Relaxed point defects in CuInHg2S4 (I-42m)

Each is one defect in a periodic cell, named by the atoms that it adds and removes. Nearby atoms may have rearranged, and its site needn't be the most stable one. Unless it was free, the lattice is the bulk crystal's, which may come from another functional.

Hg in place of one In atom (Cu6Hg13In5S24, charge -1), loosely relaxed in r2SCAN:
48
Lattice="2.8404 -8.5213 -5.8287 2.8404 8.5213 -5.8287 8.5213 -2.8404 5.8287" pbc="T T T"
Cu 5.675 0.013 -11.647
Hg 5.718 -2.809 -8.734
Hg 8.482 -0.05 -8.732
Hg 5.647 2.813 -8.71
S 4.171 -4.18 -7.15
S 7.238 -1.571 -7.17
S 4.111 1.56 -7.169
In 5.676 -5.673 -5.83
Cu 8.538 -2.881 -5.845
Hg 5.679 0.003 -5.815
In 11.329 -0.013 -5.825
In 5.686 5.662 -5.822
S 4.182 -7.172 -4.514
S 7.176 -4.179 -4.513
S 12.853 -4.175 -4.504
S 4.103 -1.577 -4.497
S 9.831 -1.517 -4.522
S 7.253 1.576 -4.499
S 4.177 4.172 -4.51
Hg 8.51 -5.671 -2.918
Hg 5.631 -2.81 -2.923
Hg 11.369 -2.785 -2.901
Hg 2.87 -0.053 -2.925
Hg 8.496 0.05 -2.94
Hg 5.71 2.798 -2.936
Hg 8.507 5.687 -2.92
S 10.011 -10.022 -1.314
S 7.02 -7.028 -1.339
S 4.354 -4.354 -1.309
S 10.019 -4.348 -1.327
S 1.334 -1.341 -1.291
S 7.037 -1.347 -1.327
S 4.332 1.34 -1.314
S 10.012 1.354 -1.313
S 7.038 4.32 -1.322
Cu 5.739 -5.653 0.002
Cu 11.314 -5.713 -0.002
In 8.548 -2.825 -0.004
Cu 5.7 0.004 -0.017
Cu 11.348 0.031 -0.001
In 8.527 2.842 0.015
S 9.99 -7.047 1.315
S 7.052 -4.314 1.32
S 4.352 -1.334 1.294
S 10.033 -1.33 1.326
S 7.019 1.336 1.317
Hg 8.532 -5.682 2.925
Hg 8.527 -0.002 2.921

In in place of one S atom (Cu6Hg12In7S23, charge +1), loosely relaxed in r2SCAN:
48
Lattice="2.8404 -8.5213 -5.8287 2.8404 8.5213 -5.8287 8.5213 -2.8404 5.8287" pbc="T T T"
Hg 5.804 -2.777 -8.786
Hg 8.207 0.096 -8.418
Hg 5.557 2.875 -8.383
S 4.151 -3.995 -7.271
S 4.107 1.372 -7.01
S 7.153 -1.684 -6.922
In 5.623 -5.603 -6.038
Cu 2.831 2.829 -5.78
Cu 8.62 -2.962 -5.716
In 5.669 -0.1 -5.706
In 11.369 -0.051 -5.738
In 3.975 -7.39 -4.644
S 7.169 -4.272 -4.524
S 12.809 -4.201 -4.491
S 7.216 1.469 -4.529
S 4.208 4.193 -4.537
S 4.112 -1.569 -4.442
S 9.866 -1.539 -4.435
Hg 5.749 -2.881 -2.961
Hg 5.771 2.88 -2.963
Hg 8.477 -5.757 -2.922
Hg 8.482 -0.008 -2.867
Hg 2.932 0.111 -2.923
Hg 11.357 2.808 -2.939
Hg 11.281 -2.909 -2.826
S 4.438 1.399 -1.38
S 10.036 -9.971 -1.341
S 9.952 -4.416 -1.267
S 6.98 -1.367 -1.293
S 1.4 -1.326 -1.341
S 10.058 1.313 -1.314
S 7.069 4.359 -1.324
S 7.067 -7.053 -1.227
S 4.394 -4.306 -1.244
Cu 10.997 5.309 -0.371
Cu 5.733 -5.669 0.038
Cu 11.318 -5.714 0.033
In 8.503 -2.846 0.02
Cu 5.633 -0.008 -0.029
In 8.505 2.787 -0.023
In 2.894 -2.778 0.075
S 9.996 -1.345 1.334
S 7.001 1.318 1.283
S 10.127 -7.129 1.402
S 7.014 -4.323 1.38
S 4.245 -1.154 1.393
Hg 5.593 -2.743 2.849
Hg 8.582 0.102 2.892

In in place of one S atom (Cu6Hg12In7S23, charge +3), relaxed in r2SCAN:
48
Lattice="2.8404 -8.5213 -5.8287 2.8404 8.5213 -5.8287 8.5213 -2.8404 5.8287" pbc="T T T"
In 6.317 0.685 -9.898
Hg 5.617 -2.918 -8.847
Hg 8.802 -0.268 -8.401
Hg 5.441 3.205 -8.422
S 4.173 1.413 -7.171
S 4.16 -4.176 -7.106
S 7.082 -1.594 -7.132
In 6.121 -5.25 -6.156
Cu 2.875 2.808 -5.862
Cu 8.478 -2.879 -5.796
Cu 2.875 -2.81 -5.782
In 5.677 -0.021 -5.759
In 11.382 -0.011 -5.757
In 5.674 5.695 -5.746
S 12.746 -4.19 -4.476
S 4.147 -1.48 -4.464
S 9.816 -1.492 -4.54
S 7.234 1.472 -4.547
S 4.177 4.132 -4.521
S 7.233 -4.126 -4.334
Hg 5.764 2.789 -2.988
Hg 8.621 -5.761 -2.892
Hg 11.118 -2.818 -2.861
Hg 5.624 -2.716 -2.859
Hg 8.497 -0.013 -2.879
Hg 2.815 0.09 -2.895
Hg 11.287 2.854 -2.949
Hg 8.479 5.646 -2.937
S 9.999 -9.99 -1.346
S 7.07 -7.001 -1.263
S 10.014 -4.384 -1.25
S 1.374 -1.365 -1.335
S 7.024 -1.324 -1.27
S 4.38 1.339 -1.288
S 10.057 1.316 -1.332
S 6.98 4.334 -1.322
S 4.387 -4.297 -1.234
Cu 10.966 5.281 -0.407
In 8.466 2.765 -0.075
Cu 5.715 -5.68 0.007
In 8.522 -2.836 0.02
Cu 5.724 0.024 0.035
S 10.071 -7.013 1.325
S 7.002 -4.325 1.315
S 4.328 -1.256 1.322
S 10.053 -1.333 1.287
S 7.06 1.307 1.346
Hg 8.608 -0.051 2.902

In in place of one S atom (Cu6Hg12In7S23, charge -1), relaxed in r2SCAN:
48
Lattice="2.8404 -8.5213 -5.8287 2.8404 8.5213 -5.8287 8.5213 -2.8404 5.8287" pbc="T T T"
Hg 5.812 -2.736 -8.747
Hg 7.965 0.772 -7.916
S 4.178 -4.028 -7.231
S 4.307 1.6 -7.18
S 7.151 -1.55 -6.943
Cu 2.881 2.837 -5.893
Cu 8.595 -2.899 -5.809
In 11.496 -0.118 -5.786
In 5.541 -0.03 -5.757
In 5.397 -5.635 -5.663
Cu 8.548 2.862 -5.747
In 4.448 -8.263 -4.727
S 4.171 4.229 -4.563
S 7.195 -4.156 -4.521
S 12.738 -4.239 -4.517
S 9.909 -1.535 -4.5
S 7.153 1.488 -4.524
S 4.095 -1.521 -4.419
Hg 3.505 -5.767 -3.203
Hg 8.537 -5.631 -2.979
Hg 8.516 -0.009 -2.955
Hg 5.748 -2.839 -2.902
Hg 2.862 0.126 -2.852
Hg 5.627 2.849 -2.946
Hg 11.412 -2.738 -2.77
S 1.313 -1.506 -1.539
S 10.075 -10.06 -1.426
S 10.03 1.329 -1.366
S 7.026 4.355 -1.378
S 10.008 -4.314 -1.295
S 7.012 -1.275 -1.297
S 4.296 1.479 -1.308
S 4.441 -4.239 -1.204
S 7.302 -6.917 -1.103
Cu 10.992 5.216 -0.411
Cu 5.587 0.054 -0.065
In 8.47 2.79 -0.066
Cu 11.341 -5.675 0.011
In 2.87 -2.794 -0.019
In 8.492 -2.817 0.005
S 10.209 -7.194 1.341
S 10.035 -1.318 1.276
S 4.171 -1.112 1.315
S 6.986 1.316 1.278
S 7.001 -4.261 1.394
Hg 8.524 -5.873 2.675
Hg 5.497 -2.655 2.818
Hg 8.624 0.109 2.875

In in place of one S atom (Cu6Hg12In7S23, charge -3), loosely relaxed in r2SCAN:
48
Lattice="2.8404 -8.5213 -5.8287 2.8404 8.5213 -5.8287 8.5213 -2.8404 5.8287" pbc="T T T"
Hg 5.795 -2.689 -8.682
S 4.252 -4.061 -7.169
S 7.266 -1.369 -7.122
S 4.136 1.549 -7.01
Cu 8.514 -2.802 -5.887
Cu 2.882 -2.787 -5.837
In 5.669 -0.005 -5.839
In 5.462 -5.819 -5.544
S 12.639 -4.366 -4.583
S 9.953 -1.507 -4.563
S 4.104 4.238 -4.558
In 4.111 -8.123 -4.495
S 7.218 -4.099 -4.534
S 4.207 -1.489 -4.464
S 7.201 1.515 -4.532
Hg 3.178 -6.013 -3.092
Hg 11.295 2.665 -3.108
Hg 8.595 -5.529 -2.973
Hg 8.505 -0.081 -3.011
Hg 5.562 2.811 -3.005
Hg 5.665 -2.958 -2.874
Hg 11.532 -2.731 -2.898
Hg 2.882 0.038 -2.859
Hg 5.993 -7.593 -2.717
S 1.27 -1.498 -1.539
S 10.013 -10.064 -1.376
S 9.938 1.308 -1.36
S 6.944 4.333 -1.383
S 4.331 -4.351 -1.264
S 10.104 -4.236 -1.311
S 7.049 -1.359 -1.34
S 4.364 1.386 -1.348
S 7.459 -6.676 -0.883
Cu 10.992 5.241 -0.363
In 2.808 -2.835 -0.065
Cu 5.622 -0.05 -0.105
In 8.312 2.714 -0.075
In 8.527 -2.844 0.025
Cu 11.249 0.013 0.031
In 8.738 -8.521 0.11
Cu 5.681 -5.546 0.124
S 4.25 -1.321 1.197
S 6.917 1.225 1.34
S 10.198 -7.001 1.37
S 6.987 -4.197 1.43
S 9.97 -1.335 1.379
Hg 5.466 -2.644 2.877
Hg 8.606 0.125 3.009

In in place of one S atom (Cu6Hg12In7S23, charge +2, atomic moments summing to 0.6 μB), relaxed in r2SCAN:
48
Lattice="2.8404 -8.5213 -5.8287 2.8404 8.5213 -5.8287 8.5213 -2.8404 5.8287" pbc="T T T"
Hg 5.709 -2.884 -8.795
Hg 8.631 -0.218 -8.412
Hg 5.443 3.022 -8.418
S 4.167 -4.098 -7.156
S 4.122 1.396 -7.085
S 7.113 -1.629 -7.033
In 5.701 -5.611 -5.896
Cu 8.542 -2.901 -5.758
Cu 2.842 -2.824 -5.799
Cu 2.837 2.808 -5.817
In 5.685 5.708 -5.778
In 5.673 -0.041 -5.736
In 11.366 -0.028 -5.74
In 3.929 -7.512 -4.504
S 7.183 -4.198 -4.473
S 12.782 -4.225 -4.476
S 4.147 -1.52 -4.455
S 9.832 -1.514 -4.475
S 7.21 1.482 -4.524
S 4.188 4.16 -4.536
Hg 5.746 2.857 -2.952
Hg 8.541 -5.698 -2.923
Hg 11.243 -2.89 -2.87
Hg 5.716 -2.818 -2.917
Hg 8.482 0 -2.863
Hg 2.915 0.107 -2.916
Hg 11.304 2.833 -2.941
S 10.025 -9.97 -1.331
S 7.065 -7.019 -1.262
S 9.983 -4.384 -1.262
S 4.369 -4.308 -1.27
S 1.378 -1.32 -1.335
S 6.994 -1.341 -1.278
S 10.049 1.323 -1.315
S 4.397 1.393 -1.333
S 7.025 4.358 -1.319
Cu 10.971 5.305 -0.348
Cu 5.697 -5.681 0.006
In 8.518 -2.827 0.019
Cu 5.669 0.034 -0.014
In 8.48 2.786 -0.032
S 7.001 -4.331 1.322
S 10.014 -1.336 1.331
S 4.307 -1.224 1.332
S 7.012 1.321 1.319
S 10.093 -7.048 1.353
Hg 5.648 -2.836 2.884
Hg 8.597 0.077 2.904

In in place of one S atom (Cu6Hg12In7S23, charge -2, atomic moments summing to 0.7 μB), relaxed in r2SCAN:
48
Lattice="2.8404 -8.5213 -5.8287 2.8404 8.5213 -5.8287 8.5213 -2.8404 5.8287" pbc="T T T"
Hg 5.785 -2.733 -8.734
Hg 8.293 0.71 -8.096
S 4.225 -4.072 -7.189
S 4.257 1.567 -7.119
S 7.176 -1.54 -6.985
Cu 8.596 -2.886 -5.832
Cu 2.864 -2.826 -5.828
In 5.61 -0.032 -5.786
In 5.508 -5.708 -5.625
In 4.24 -8.074 -4.66
S 4.142 4.242 -4.58
S 12.685 -4.316 -4.549
S 7.237 -4.132 -4.492
S 9.932 -1.527 -4.521
S 7.191 1.497 -4.543
S 4.147 -1.509 -4.432
Hg 3.384 -5.859 -3.109
Hg 8.56 -5.636 -2.965
Hg 8.505 -0.043 -2.978
Hg 5.629 2.868 -2.999
Hg 5.698 -2.91 -2.883
Hg 2.866 0.093 -2.851
Hg 11.47 -2.752 -2.832
S 1.257 -1.482 -1.562
S 10.016 -10.07 -1.421
S 9.991 1.321 -1.375
S 4.375 1.44 -1.37
S 7.02 4.344 -1.389
S 10.059 -4.295 -1.302
S 7.037 -1.328 -1.32
S 4.376 -4.251 -1.191
S 7.362 -6.806 -0.987
Cu 10.976 5.249 -0.37
Cu 5.604 -0.007 -0.105
In 8.396 2.735 -0.067
In 2.807 -2.751 -0.043
In 8.527 -2.829 0.011
Cu 11.344 0.002 -0.05
In 8.694 -8.593 0.078
Cu 5.698 -5.575 0.122
S 10.192 -7.103 1.341
S 10.023 -1.316 1.309
S 4.155 -1.13 1.261
S 6.954 1.247 1.308
S 6.996 -4.201 1.413
Hg 8.481 -5.86 2.676
Hg 5.449 -2.595 2.795
Hg 8.62 0.093 2.948

In in place of one Cu atom (Cu5Hg12In7S24, charge +2), relaxed in r2SCAN:
48
Lattice="2.8404 -8.5213 -5.8287 2.8404 8.5213 -5.8287 8.5213 -2.8404 5.8287" pbc="T T T"
Hg 5.798 -2.93 -8.67
Hg 8.645 -0.124 -8.641
Hg 5.558 2.966 -8.646
S 4.17 -4.168 -7.125
S 7.178 -1.504 -7.116
S 4.186 1.491 -7.126
In 5.727 -5.64 -5.855
Cu 2.848 -2.804 -5.834
Cu 8.513 -2.835 -5.814
In 14.197 -2.842 -5.826
In 5.687 0.001 -5.803
In 11.324 0.046 -5.789
Cu 2.852 2.829 -5.835
In 5.718 5.64 -5.785
S 7.186 -4.166 -4.509
S 4.185 -1.513 -4.519
S 9.84 -1.492 -4.528
S 7.192 1.515 -4.526
S 4.171 4.16 -4.523
S 4.268 -7.095 -4.383
S 12.751 -4.27 -4.393
Hg 2.965 0.113 -3.004
Hg 11.216 2.727 -2.998
Hg 8.419 5.547 -2.994
Hg 8.515 -5.657 -2.922
Hg 5.687 -2.828 -2.915
Hg 8.462 -0.003 -2.918
Hg 5.688 2.808 -2.924
Hg 11.212 -2.714 -2.812
S 9.933 -9.929 -1.451
S 1.422 -1.436 -1.447
S 7.024 -7.003 -1.322
S 10.01 -4.357 -1.31
S 4.353 -4.336 -1.32
S 7.018 -1.35 -1.316
S 4.359 1.329 -1.292
S 10.017 1.305 -1.309
S 6.987 4.345 -1.308
In 8.47 2.794 -0.058
Cu 5.671 -5.685 -0.031
In 8.517 -2.843 -0.01
Cu 5.717 -0.007 -0.007
S 10.038 -6.995 1.291
S 7.005 -4.353 1.273
S 4.359 -1.327 1.293
S 10.024 -1.341 1.288
S 6.996 1.345 1.311
Hg 8.641 0.132 2.806

In in place of one Hg atom (Cu6Hg11In7S24, charge +1), relaxed in r2SCAN:
48
Lattice="2.8404 -8.5213 -5.8287 2.8404 8.5213 -5.8287 8.5213 -2.8404 5.8287" pbc="T T T"
Hg 5.659 -2.85 -8.747
Hg 8.585 -0.076 -8.687
In 5.674 2.837 -8.743
S 4.212 1.503 -7.214
S 4.172 -4.196 -7.139
S 7.174 -1.533 -7.139
Cu 2.872 2.836 -5.852
Cu 2.843 -8.476 -5.806
In 5.696 -5.657 -5.829
Cu 2.853 -2.881 -5.792
Cu 8.544 -2.848 -5.833
In 5.705 -0.011 -5.819
In 11.356 -0.025 -5.828
In 5.637 5.692 -5.813
S 7.207 -4.183 -4.511
S 12.872 -4.177 -4.521
S 4.163 -1.483 -4.527
S 9.842 -1.498 -4.506
S 7.172 1.517 -4.521
S 4.172 4.164 -4.514
S 4.173 -7.149 -4.438
Hg 11.294 -2.917 -2.951
Hg 5.731 -2.782 -2.968
Hg 8.55 -5.687 -2.913
Hg 2.832 0.031 -2.918
Hg 8.502 0.017 -2.91
Hg 5.672 2.841 -2.894
Hg 11.274 2.923 -2.863
Hg 8.521 5.675 -2.914
S 4.293 -4.344 -1.384
S 10.028 -10.017 -1.321
S 7.038 -7.018 -1.306
S 10.04 -4.372 -1.279
S 1.332 -1.3 -1.304
S 7.011 -1.347 -1.311
S 4.326 1.335 -1.296
S 10.023 1.324 -1.314
S 7.031 4.334 -1.318
Cu 5.65 -5.68 -0.041
In 8.528 -2.842 -0.004
Cu 5.691 0.013 -0.005
In 8.527 2.835 0.002
S 6.995 -4.348 1.274
S 4.344 -1.345 1.287
S 10.038 -1.335 1.281
S 7.023 1.334 1.307
S 10.025 -7.049 1.394
Hg 8.531 -0.004 2.894

Hg in place of one Cu atom (Cu15Hg33In16S64, charge +1), relaxed in r2SCAN:
128
Lattice="11.3617 11.3617 0 -11.3617 11.3617 0 0 11.3617 11.6575" pbc="T T T"
In -2.884 2.912 0.007
Cu -5.677 5.717 0.007
In -8.472 8.494 0.005
In -2.835 8.549 0.003
Cu -0.001 11.396 0
Cu 5.656 11.387 0.015
In 2.839 14.227 0.002
S -1.335 4.38 1.297
S -4.323 7.034 1.319
S 1.36 7.032 1.312
S -6.978 10.018 1.296
S -1.315 10.042 1.308
S 4.353 10.03 1.312
S -4.322 12.712 1.314
S 1.355 12.714 1.316
S 7.01 12.738 1.31
S -6.979 15.739 1.319
S -1.323 15.709 1.307
S 4.362 15.725 1.304
S -4.349 18.368 1.333
S 1.37 18.368 1.302
S -9.872 12.841 1.473
S -1.464 21.254 1.478
Hg -0.003 8.494 2.903
Hg -2.828 11.328 2.909
Hg 2.834 11.323 2.909
Hg -5.668 14.177 2.909
Hg -0.012 14.163 2.912
Hg 5.644 14.205 2.935
Hg -8.509 17.021 2.911
Hg -2.836 16.985 2.912
Hg 2.861 16.985 2.934
Hg 8.506 17.026 2.934
Hg -5.709 19.844 2.915
Hg 5.696 19.833 2.938
Hg 8.419 11.429 2.97
Hg 11.267 14.268 2.96
Hg 0.092 19.748 2.979
Hg 2.954 22.602 2.975
S -1.506 7.19 4.512
S -4.194 9.878 4.513
S 1.487 9.863 4.517
S -7.183 12.882 4.518
S -1.524 12.876 4.52
S 4.163 12.859 4.511
S -4.192 15.545 4.525
S 1.475 15.546 4.513
S 7.174 15.541 4.526
S -9.866 15.558 4.515
S -1.526 18.535 4.518
S -7.206 18.555 4.529
S 4.16 18.553 4.525
S -4.208 21.218 4.517
S 1.494 21.225 4.535
S -1.518 24.235 4.537
In 0.008 5.697 5.826
Cu -2.842 8.526 5.798
Cu 2.835 8.533 5.842
In -5.681 11.389 5.83
In -0.003 11.38 5.814
In 5.681 11.371 5.828
Cu -8.52 14.211 5.813
Cu -2.844 14.211 5.842
Cu 2.845 14.211 5.798
In -5.681 17.064 5.828
In -0.008 17.059 5.832
In 5.683 17.061 5.828
Cu -2.837 19.891 5.806
In 0.004 22.741 5.845
Cu 2.844 19.882 5.86
Cu -2.84 25.568 5.86
S -1.493 9.865 7.124
S -4.176 12.882 7.14
S 1.522 12.873 7.118
S -7.169 15.543 7.13
S 4.192 15.544 7.13
S -1.499 15.56 7.14
S -9.835 18.538 7.135
S -4.156 18.556 7.126
S 1.505 18.553 7.145
S 7.204 18.555 7.131
S -7.156 21.217 7.139
S -1.492 21.223 7.135
S 4.192 21.24 7.145
S -4.165 24.221 7.145
S 1.525 24.238 7.137
S -1.476 26.91 7.145
Hg 2.937 11.423 8.687
Hg 0.093 14.268 8.686
Hg -2.85 17.024 8.743
Hg 2.86 17.03 8.719
Hg 11.264 19.737 8.675
Hg -5.654 19.846 8.738
Hg 5.668 19.835 8.718
Hg 0.001 19.861 8.748
Hg 8.41 22.6 8.686
Hg -2.838 22.682 8.744
Hg 2.829 22.691 8.748
Hg 0.008 25.522 8.743
Hg 5.67 25.537 8.746
Hg -5.655 25.557 8.722
Hg -2.874 28.341 8.722
Hg 2.838 28.346 8.738
S -1.488 12.842 10.181
S -9.903 21.251 10.175
S -4.383 15.741 10.336
S -7.014 18.369 10.321
S -1.357 18.395 10.343
S 4.323 18.398 10.337
S -4.355 21.391 10.346
S 1.314 21.403 10.349
S -1.359 24.074 10.339
S 4.32 24.076 10.345
S 1.322 27.071 10.345
S 1.341 15.736 10.351
S 6.972 21.385 10.364
S -7.011 24.09 10.35
S -4.368 27.081 10.353
S -1.378 29.727 10.353
In 2.887 14.271 11.646
Cu 5.674 17.077 11.649
In 8.466 19.857 11.646
Hg 0 11.371 11.656
Cu 0.009 17.079 11.65
In 2.834 19.911 11.653
Cu -5.658 22.743 11.653
In -2.843 25.586 11.654
Cu -0.001 28.4 11.654
